Relaxed structures: P63/mmc Pt2Si3(0001) on Fm-3m CoSi2(111)

1 cell of Pt2Si3(0001) on 1 of CoSi2(111), with [1-210] along [10-1]; the film is strained by −3.8% and −3.8% in the plane and +3.2% along its normal. The learned potential PET-MAD placed the film on the substrate, for up to three pairs of terminations. DFT then relaxed up to 6 Å on each side of the interface, with the rest of the substrate held and the rest of the film rigid, and the same atoms of each slab alone.

The interface (4 Co, 4 Pt and 14 Si atoms), relaxed in r2SCAN+rVV10:
22
Lattice="3.7533 0 0 -1.8766 3.2504 0 0 0 36" pbc="T T F"
Si -0.005 2.168 6.559
Co 1.873 3.248 7.177
Si 1.873 1.083 7.953
Si 3.75 0.001 9.477
Co 1.87 1.084 10.25
Si -0.003 2.168 11.017
Si 1.862 1.092 12.561
Co -0.01 2.174 13.307
Si 3.748 0.004 14.077
Si 0 2.169 15.58
Co 0 0.003 16.402
Si 1.875 1.087 17.113
Si 0.002 0.002 18.609
Pt 1.875 1.087 19.678
Si 0.014 2.165 21.033
Pt 1.904 1.077 22.401
Si -1.852 3.244 23.39
Si 1.907 1.07 24.841
Pt -1.848 3.236 25.832
Si 0.028 2.154 27.227
Pt -1.852 3.234 28.602
Si 1.9 1.067 29.452

The slab of Fm-3m CoSi2(111) alone (4 Co and 8 Si atoms), relaxed in r2SCAN+rVV10:
12
Lattice="3.7533 0 0 -1.8766 3.2504 0 0 0 24" pbc="T T F"
Si -0.005 2.168 6.781
Co 1.873 3.248 7.398
Si 1.873 1.083 8.175
Si 3.75 0.001 9.698
Co 1.87 1.084 10.471
Si -0.003 2.168 11.238
Si 1.849 1.097 12.785
Co -0.023 2.178 13.527
Si 3.736 0.008 14.295
Si -0.012 2.171 15.826
Co 3.743 0.002 16.579
Si 1.872 1.083 17.226

The strained slab of P63/mmc Pt2Si3(0001) alone (4 Pt and 6 Si atoms), relaxed in r2SCAN+rVV10:
10
Lattice="3.7533 0 0 -1.8766 3.2504 0 0 0 24" pbc="T T F"
Si 0.02 0.001 6.72
Pt 1.902 1.081 7.508
Si 0.018 2.169 8.938
Pt 1.869 1.101 10.271
Si -0.003 0.014 11.269
Si 1.908 1.075 12.717
Pt -1.847 3.241 13.708
Si 0.028 2.159 15.103
Pt -1.851 3.239 16.478
Si 1.901 1.072 17.328

The interface (4 Co, 4 Pt and 14 Si atoms), relaxed in r2SCAN+rVV10:
22
Lattice="3.7533 0 0 -1.8766 3.2504 0 0 0 35.84" pbc="T T F"
Si -0.005 2.168 6.579
Co 1.873 3.248 7.196
Si 1.873 1.083 7.973
Si 3.75 0.001 9.496
Co 1.87 1.084 10.269
Si -0.003 2.168 11.036
Si 1.865 1.088 12.575
Co -0.011 2.171 13.33
Si 3.744 0.004 14.097
Si -0.004 2.167 15.595
Co 3.748 0.001 16.436
Si 1.87 1.085 17.13
Si 1.877 3.247 18.642
Pt 1.877 1.079 19.813
Si 0.001 2.163 20.874
Si 1.878 1.08 22.297
Pt 0.003 2.164 23.327
Si -1.865 3.239 24.696
Pt 0.005 2.152 26.081
Si 1.881 1.069 26.966
Si 0.003 2.15 28.588
Pt 1.88 1.069 29.336

The strained slab of P63/mmc Pt2Si3(0001) alone (4 Pt and 6 Si atoms), relaxed in r2SCAN+rVV10:
10
Lattice="3.7533 0 0 -1.8766 3.2504 0 0 0 24" pbc="T T F"
Si 3.741 0.001 6.729
Pt 1.861 1.086 7.735
Si -0.007 2.165 8.799
Si 1.895 1.066 10.214
Pt 0.025 2.146 11.232
Si 1.88 3.239 12.604
Pt -0.003 2.153 13.989
Si 1.873 1.069 14.874
Si -0.005 2.151 16.496
Pt 1.872 1.07 17.244

The interface (4 Co, 4 Pt and 14 Si atoms), relaxed in r2SCAN+rVV10:
22
Lattice="3.7533 0 0 -1.8766 3.2504 0 0 0 36" pbc="T T F"
Si -0.005 2.168 6.51
Co 1.873 3.248 7.127
Si 1.873 1.083 7.904
Si 3.75 0.001 9.427
Co 1.87 1.084 10.2
Si -0.003 2.168 10.967
Si 1.849 1.098 12.512
Co -0.026 2.179 13.252
Si 3.731 0.011 14.045
Si -0.024 2.178 15.531
Co 3.723 0.014 16.33
Si 1.847 1.097 17.161
Pt -1.869 3.242 18.858
Si 0.004 2.161 19.796
Si 3.73 0.009 21.288
Pt -0.029 2.18 22.284
Si 1.856 1.089 23.615
Pt -0.024 2.171 25
Si 3.731 0.007 26.027
Si -0.025 2.18 27.442
Pt 3.728 0.015 28.527
Si 1.851 1.099 29.497

The strained slab of P63/mmc Pt2Si3(0001) alone (4 Pt and 6 Si atoms), relaxed in r2SCAN+rVV10:
10
Lattice="3.7533 0 0 -1.8766 3.2504 0 0 0 24" pbc="T T F"
Pt 3.732 0.02 6.742
Si -0.017 2.184 7.472
Si 3.736 0.017 9.101
Pt -0.019 2.186 9.991
Si 1.853 1.106 11.397
Pt -0.032 2.193 12.751
Si 3.722 0.03 13.778
Si -0.034 2.203 15.194
Pt 3.72 0.038 16.278
Si 1.842 1.121 17.248
